Relaxed structures: GaAs/GaP on GaAs0.5625P0.4375(110)

Each layer is strained to the substrate's lattice, and an alloy is one quasirandom cell.

Bulk GaAs, strained in its (110) plane (GaAs), relaxed in r2SCAN+rVV10:
{"group": "Imm2", "cell": {"a": 3.929, "b": 4.034, "c": 5.557}, "sites": [["As", "2a", 0, 0, 0.2481], ["Ga", "2b", 0, 0.5, 0.0019]]}

Bulk GaP, strained in its (110) plane (GaP), relaxed in r2SCAN+rVV10:
{"group": "Imm2", "cell": {"a": 3.804, "b": 3.929, "c": 5.557}, "sites": [["Ga", "2b", 0, 0.5, 0.2519], ["P", "2a", 0, 0, 0.4981]]}

A superlattice of the two layers (8 As, 16 Ga and 8 P atoms), relaxed in r2SCAN:
32
Lattice="3.9294 0 0 0 5.557 0 0 0 31.3514" pbc="T T T"
Ga 0 0.042 0.979
As 1.965 4.17 1.003
As 0 1.392 3.014
Ga 1.965 2.809 3.025
Ga 0 0.024 5.035
As 1.965 4.17 5.045
As 0 1.388 7.055
Ga 1.965 2.8 7.061
Ga 0 0.021 9.074
As 1.965 4.167 9.08
As 0 1.391 11.09
Ga 1.965 2.802 11.1
Ga 0 0.03 13.109
As 1.965 4.171 13.12
As 0 1.391 15.132
Ga 1.965 2.821 15.155
P 1.965 4.168 17.091
Ga 0 5.514 17.111
P 0 1.386 18.994
Ga 1.965 2.748 18.986
P 1.965 4.165 20.887
Ga 0 5.533 20.896
P 0 1.389 22.797
Ga 1.965 2.757 22.792
P 1.965 4.167 24.693
Ga 0 5.536 24.699
P 0 1.387 26.602
Ga 1.965 2.755 26.594
P 1.965 4.165 28.493
Ga 0 5.527 28.503
P 0 1.391 30.395
Ga 1.965 2.736 30.375
